Relaxed crystal structures

La6Ir3O (Cmc21), relaxed in r2SCAN:
{"group": "Cmc2_1", "cell": {"a": 11.343, "b": 14.436, "c": 6.913}, "sites": [["La", "4a", 0, 0.0512, 0], ["La", "4a", 0, 0.2132, 0.4935], ["La", "8b", 0.1587, 0.2762, 0.9688], ["La", "8b", 0.1655, 0.4723, 0.4756], ["Ir", "4a", 0, 0.3913, 0.7515], ["Ir", "8b", 0.1776, 0.108, 0.7039], ["O", "4a", 0, 0.2031, 0.1382]]}

La4Co3Si3 (Amm2), relaxed in r2SCAN:
{"group": "Amm2", "cell": {"a": 4.108, "b": 4.115, "c": 26.374}, "sites": [["Co", "2a", 0, 0, 0.0001], ["Co", "2b", 0.5, 0, 0.5], ["Si", "2a", 0, 0, 0.5421], ["La", "2b", 0.5, 0, 0.0834], ["Si", "2b", 0.5, 0, 0.9578], ["La", "2a", 0, 0, 0.4159], ["La", "2a", 0, 0, 0.6868], ["La", "2b", 0.5, 0, 0.809], ["Si", "2b", 0.5, 0, 0.221], ["Co", "2a", 0, 0, 0.2736]]}

La10Ru7Rh3Si10 (P-4m2), relaxed in r2SCAN:
{"group": "P-4m2", "cell": {"a": 4.207, "c": 36.453}, "sites": [["Rh", "1a", 0, 0, 0], ["Ru", "1b", 0.5, 0.5, 0], ["Rh", "2e", 0, 0, 0.2003], ["Ru", "2f", 0.5, 0.5, 0.2002], ["Ru", "2e", 0, 0, 0.4001], ["Ru", "2f", 0.5, 0.5, 0.4001], ["Si", "2g", 0, 0.5, 0.0339], ["Si", "2g", 0, 0.5, 0.2341], ["Si", "2g", 0, 0.5, 0.4323], ["Si", "2g", 0, 0.5, 0.6322], ["Si", "2g", 0, 0.5, 0.8336], ["La", "2g", 0, 0.5, 0.1368], ["La", "2g", 0, 0.5, 0.3379], ["La", "2g", 0, 0.5, 0.5371], ["La", "2g", 0, 0.5, 0.7362], ["La", "2g", 0, 0.5, 0.9366]]}

La10Os7Ir3Si10 (P-4m2), relaxed in r2SCAN:
{"group": "P-4m2", "cell": {"a": 4.213, "c": 36.546}, "sites": [["Ir", "1a", 0, 0, 0], ["Os", "1b", 0.5, 0.5, 0], ["Ir", "2e", 0, 0, 0.2002], ["Os", "2f", 0.5, 0.5, 0.2001], ["Os", "2e", 0, 0, 0.4001], ["Os", "2f", 0.5, 0.5, 0.4001], ["Si", "2g", 0, 0.5, 0.034], ["Si", "2g", 0, 0.5, 0.2341], ["Si", "2g", 0, 0.5, 0.4328], ["Si", "2g", 0, 0.5, 0.6327], ["Si", "2g", 0, 0.5, 0.8338], ["La", "2g", 0, 0.5, 0.1367], ["La", "2g", 0, 0.5, 0.3376], ["La", "2g", 0, 0.5, 0.5369], ["La", "2g", 0, 0.5, 0.7362], ["La", "2g", 0, 0.5, 0.9365]]}

NaLa7Ru3Rh4Si5 (Imm2), relaxed in r2SCAN:
{"group": "Imm2", "cell": {"a": 4.133, "b": 4.216, "c": 53.536}, "sites": [["La", "2a", 0, 0, 0], ["Si", "2a", 0, 0, 0.5249], ["Rh", "2b", 0, 0.5, 0.0506], ["La", "2b", 0, 0.5, 0.5666], ["La", "2b", 0, 0.5, 0.1177], ["Si", "2b", 0, 0.5, 0.6387], ["Ru", "2a", 0, 0, 0.1613], ["Ru", "2a", 0, 0, 0.6606], ["Si", "2b", 0, 0.5, 0.1824], ["La", "2b", 0, 0.5, 0.7041], ["Na", "2b", 0, 0.5, 0.2532], ["Rh", "2a", 0, 0, 0.4812], ["Rh", "2b", 0, 0.5, 0.4477], ["La", "2b", 0, 0.5, 0.939], ["La", "2b", 0, 0.5, 0.3912], ["Si", "2b", 0, 0.5, 0.8694], ["Ru", "2a", 0, 0, 0.8466], ["Rh", "2a", 0, 0, 0.3461], ["Si", "2b", 0, 0.5, 0.3239], ["La", "2b", 0, 0.5, 0.8026]]}

NaLa10Ru6Rh4Si8O (Amm2), relaxed in r2SCAN:
{"group": "Amm2", "cell": {"a": 4.159, "b": 4.199, "c": 76.434}, "sites": [["La", "2a", 0, 0, 0.9801], ["La", "2a", 0, 0, 0.5187], ["Rh", "2b", 0.5, 0, 0.486], ["Rh", "2b", 0.5, 0, 0.014], ["La", "2b", 0.5, 0, 0.0541], ["Si", "2a", 0, 0, 0.5699], ["Ru", "2a", 0, 0, 0.0851], ["Rh", "2b", 0.5, 0, 0.5857], ["Si", "2b", 0.5, 0, 0.1003], ["La", "2a", 0, 0, 0.6211], ["O", "2a", 0, 0, 0.1378], ["La", "2b", 0.5, 0, 0.154], ["Si", "2a", 0, 0, 0.6752], ["Ru", "2a", 0, 0, 0.1897], ["Ru", "2b", 0.5, 0, 0.6896], ["Si", "2b", 0.5, 0, 0.2046], ["La", "2a", 0, 0, 0.7192], ["Na", "2b", 0.5, 0, 0.2537], ["La", "2b", 0.5, 0, 0.4456], ["Si", "2a", 0, 0, 0.9306], ["Ru", "2a", 0, 0, 0.4146], ["Rh", "2b", 0.5, 0, 0.9145], ["Si", "2b", 0.5, 0, 0.3985], ["La", "2a", 0, 0, 0.8839], ["La", "2b", 0.5, 0, 0.3485], ["Si", "2a", 0, 0, 0.8339], ["Ru", "2a", 0, 0, 0.3184], ["Ru", "2b", 0.5, 0, 0.8182], ["Si", "2b", 0.5, 0, 0.3032], ["La", "2a", 0, 0, 0.788]]}

NaLa10Ni2Ru8Si8O (Amm2), relaxed in r2SCAN:
{"group": "Amm2", "cell": {"a": 4.214, "b": 4.24, "c": 74.578}, "sites": [["La", "2a", 0, 0, 0.9807], ["La", "2a", 0, 0, 0.5241], ["Ni", "2b", 0.5, 0, 0.4924], ["Ni", "2b", 0.5, 0, 0.0042], ["O", "2a", 0, 0, 0.0389], ["La", "2b", 0.5, 0, 0.0566], ["Si", "2a", 0, 0, 0.5771], ["Ru", "2a", 0, 0, 0.0919], ["Ru", "2b", 0.5, 0, 0.5916], ["Si", "2b", 0.5, 0, 0.1072], ["La", "2a", 0, 0, 0.6216], ["La", "2b", 0.5, 0, 0.1584], ["Si", "2a", 0, 0, 0.6729], ["Ru", "2a", 0, 0, 0.1888], ["Ru", "2b", 0.5, 0, 0.6889], ["Si", "2b", 0.5, 0, 0.2042], ["La", "2a", 0, 0, 0.7193], ["Na", "2b", 0.5, 0, 0.2542], ["La", "2b", 0.5, 0, 0.448], ["Si", "2a", 0, 0, 0.9332], ["Ru", "2a", 0, 0, 0.4177], ["Ru", "2b", 0.5, 0, 0.9176], ["Si", "2b", 0.5, 0, 0.4017], ["La", "2a", 0, 0, 0.8872], ["La", "2b", 0.5, 0, 0.3502], ["Si", "2a", 0, 0, 0.8354], ["Ru", "2a", 0, 0, 0.3196], ["Ru", "2b", 0.5, 0, 0.8195], ["Si", "2b", 0.5, 0, 0.3043], ["La", "2a", 0, 0, 0.7891]]}

NaLa10Ru4Rh6Si9 (I4mm), relaxed in r2SCAN:
{"group": "I4mm", "cell": {"a": 4.187, "c": 77.929}, "sites": [["Na", "2a", 0, 0, 0], ["La", "2a", 0, 0, 0.5339], ["Si", "2a", 0, 0, 0.0486], ["Ru", "4b", 0, 0.5, 0.0635], ["Si", "2a", 0, 0, 0.5788], ["La", "2a", 0, 0, 0.0928], ["La", "2a", 0, 0, 0.6273], ["Si", "2a", 0, 0, 0.1413], ["Rh", "4b", 0, 0.5, 0.1577], ["Si", "2a", 0, 0, 0.6742], ["La", "2a", 0, 0, 0.1885], ["La", "2a", 0, 0, 0.7224], ["Si", "2a", 0, 0, 0.236], ["Rh", "4b", 0, 0.5, 0.2508], ["La", "2a", 0, 0, 0.2767], ["La", "2a", 0, 0, 0.8116], ["Si", "2a", 0, 0, 0.3259], ["Rh", "4b", 0, 0.5, 0.3424], ["Si", "2a", 0, 0, 0.8587], ["La", "2a", 0, 0, 0.3728], ["La", "2a", 0, 0, 0.9072], ["Si", "2a", 0, 0, 0.4212], ["Ru", "4b", 0, 0.5, 0.4365], ["Si", "2a", 0, 0, 0.9513], ["La", "2a", 0, 0, 0.4661]]}

NaLa10Ru4Rh6Si10 (I4/mmm), no spin, relaxed in r2SCAN:
{"group": "I4/mmm", "cell": {"a": 4.171, "c": 79.266}, "sites": [["Na", "2a", 0, 0, 0], ["La", "4e", 0, 0, 0.4665], ["Si", "4e", 0, 0, 0.048], ["Ru", "8g", 0, 0.5, 0.0627], ["Si", "4e", 0, 0, 0.4222], ["La", "4e", 0, 0, 0.0916], ["La", "4e", 0, 0, 0.374], ["Si", "4e", 0, 0, 0.1397], ["Rh", "8g", 0, 0.5, 0.1561], ["Si", "4e", 0, 0, 0.3276], ["La", "4e", 0, 0, 0.1859], ["La", "4e", 0, 0, 0.2799], ["Si", "4e", 0, 0, 0.2336], ["Rh", "4d", 0, 0.5, 0.25]]}

NaLa10Ru6Rh4Si8O (Amm2), no spin, relaxed in r2SCAN:
{"group": "Amm2", "cell": {"a": 4.194, "b": 4.208, "c": 75.428}, "sites": [["La", "2a", 0, 0, 0.9808], ["Rh", "2b", 0.5, 0, 0.4847], ["Rh", "2b", 0.5, 0, 0.0065], ["La", "2a", 0, 0, 0.5239], ["O", "2a", 0, 0, 0.0407], ["La", "2b", 0.5, 0, 0.0564], ["Si", "2a", 0, 0, 0.5777], ["Ru", "2a", 0, 0, 0.0923], ["Ru", "2b", 0.5, 0, 0.5921], ["Si", "2b", 0.5, 0, 0.1072], ["La", "2a", 0, 0, 0.6219], ["Na", "2b", 0.5, 0, 0.157], ["La", "2b", 0.5, 0, 0.4483], ["Si", "2a", 0, 0, 0.9323], ["Ru", "2a", 0, 0, 0.4163], ["Rh", "2b", 0.5, 0, 0.9163], ["Si", "2b", 0.5, 0, 0.4002], ["La", "2a", 0, 0, 0.8854], ["La", "2b", 0.5, 0, 0.3497], ["Si", "2a", 0, 0, 0.8353], ["Ru", "2a", 0, 0, 0.319], ["Rh", "2b", 0.5, 0, 0.8189], ["Si", "2b", 0.5, 0, 0.3026], ["La", "2a", 0, 0, 0.7882], ["La", "2b", 0.5, 0, 0.2526], ["Si", "2a", 0, 0, 0.738], ["Ru", "2a", 0, 0, 0.2223], ["Ru", "2b", 0.5, 0, 0.7222], ["Si", "2b", 0.5, 0, 0.2071], ["La", "2a", 0, 0, 0.6917]]}

BaLa10Ru7Rh3Si8O (Amm2), relaxed in r2SCAN:
{"group": "Amm2", "cell": {"a": 4.18, "b": 4.214, "c": 78.84}, "sites": [["La", "2a", 0, 0, 0.9807], ["La", "2a", 0, 0, 0.5181], ["Rh", "2b", 0.5, 0, 0.4861], ["Rh", "2b", 0.5, 0, 0.0126], ["La", "2b", 0.5, 0, 0.0522], ["Si", "2a", 0, 0, 0.5666], ["Ru", "2a", 0, 0, 0.081], ["Ru", "2b", 0.5, 0, 0.5815], ["Si", "2b", 0.5, 0, 0.0949], ["La", "2a", 0, 0, 0.6153], ["O", "2a", 0, 0, 0.1312], ["La", "2b", 0.5, 0, 0.147], ["Si", "2a", 0, 0, 0.6674], ["Ru", "2a", 0, 0, 0.1813], ["Ru", "2b", 0.5, 0, 0.6811], ["Si", "2b", 0.5, 0, 0.1957], ["La", "2a", 0, 0, 0.7098], ["Ba", "2b", 0.5, 0, 0.2528], ["La", "2b", 0.5, 0, 0.4472], ["Si", "2a", 0, 0, 0.9323], ["Ru", "2a", 0, 0, 0.4176], ["Ru", "2b", 0.5, 0, 0.9174], ["Si", "2b", 0.5, 0, 0.4027], ["La", "2a", 0, 0, 0.8887], ["La", "2b", 0.5, 0, 0.3537], ["Si", "2a", 0, 0, 0.8398], ["Ru", "2a", 0, 0, 0.3242], ["Rh", "2b", 0.5, 0, 0.824], ["Si", "2b", 0.5, 0, 0.3087], ["La", "2a", 0, 0, 0.7945]]}

La10Os7Ir3Si10 (Pmm2), relaxed in r2SCAN:
{"group": "Pmm2", "cell": {"a": 21.085, "b": 4.215, "c": 7.292}, "sites": [["Ir", "1a", 0, 0, 0], ["Os", "2f", 0.0991, 0.5, -0.0012], ["Os", "2e", 0.2005, 0, -0.0035], ["Ir", "2f", 0.2996, 0.5, -0.0044], ["Os", "2e", 0.3986, 0, -0.002], ["Os", "1d", 0.5, 0.5, 0.0011], ["Si", "1b", 0, 0.5, 0.169], ["Si", "2f", 0.1993, 0.5, 0.1632], ["Si", "2f", 0.3998, 0.5, 0.1645], ["La", "1b", 0, 0.5, 0.6808], ["La", "2f", 0.199, 0.5, 0.6805], ["La", "2f", 0.4011, 0.5, 0.6818], ["Si", "2e", 0.1003, 0, 0.8321], ["Si", "2e", 0.2998, 0, 0.8269], ["Si", "1c", 0.5, 0, 0.8367], ["La", "2e", 0.1007, 0, 0.3151], ["La", "2e", 0.2997, 0, 0.3152], ["La", "1c", 0.5, 0, 0.313]]}

La10Os7Ir3Si10 (P21), relaxed in r2SCAN:
{"group": "P2_1", "cell": {"a": 6.832, "b": 29.397, "c": 6.457, "beta": 90.21}, "sites": [["La", "2a", 0.1304, 0.026, 0.8652], ["La", "2a", 0.1332, 0.226, 0.8743], ["La", "2a", 0.135, 0.426, 0.8875], ["La", "2a", 0.126, 0.6261, 0.87], ["La", "2a", 0.1274, 0.8258, 0.8575], ["La", "2a", 0.3731, 0.1657, 0.3738], ["La", "2a", 0.3676, 0.3663, 0.3827], ["La", "2a", 0.3683, 0.5663, 0.3711], ["La", "2a", 0.3668, 0.767, 0.3638], ["La", "2a", 0.3689, 0.966, 0.3592], ["Ir", "2a", 0.4512, 0.0786, 0.1231], ["Os", "2a", 0.453, 0.2787, 0.1261], ["Os", "2a", 0.4482, 0.4819, 0.1257], ["Os", "2a", 0.4447, 0.6815, 0.1157], ["Ir", "2a", 0.4397, 0.8749, 0.1041], ["Os", "2a", 0.0579, 0.1127, 0.6211], ["Os", "2a", 0.0579, 0.3152, 0.6208], ["Os", "2a", 0.0422, 0.5103, 0.6241], ["Ir", "2a", 0.0454, 0.7119, 0.6165], ["Os", "2a", 0.0551, 0.9152, 0.6049], ["Si", "2a", 0.801, 0.1658, 0.6434], ["Si", "2a", 0.798, 0.3672, 0.6454], ["Si", "2a", 0.796, 0.5657, 0.6372], ["Si", "2a", 0.7935, 0.7666, 0.6311], ["Si", "2a", 0.7947, 0.9669, 0.6346], ["Si", "2a", 0.7079, 0.0256, 0.1397], ["Si", "2a", 0.7084, 0.2259, 0.1459], ["Si", "2a", 0.6992, 0.4264, 0.1454], ["Si", "2a", 0.6959, 0.6269, 0.1342], ["Si", "2a", 0.7045, 0.8243, 0.1277]]}

LaIrSi (P213), no spin, relaxed in r2SCAN:
{"group": "P2_13", "cell": {"a": 6.411}, "sites": [["La", "4a", 0.1124, 0.1124, 0.1124], ["Ir", "4a", 0.8243, 0.8243, 0.8243], ["Si", "4a", 0.4073, 0.4073, 0.4073]]}
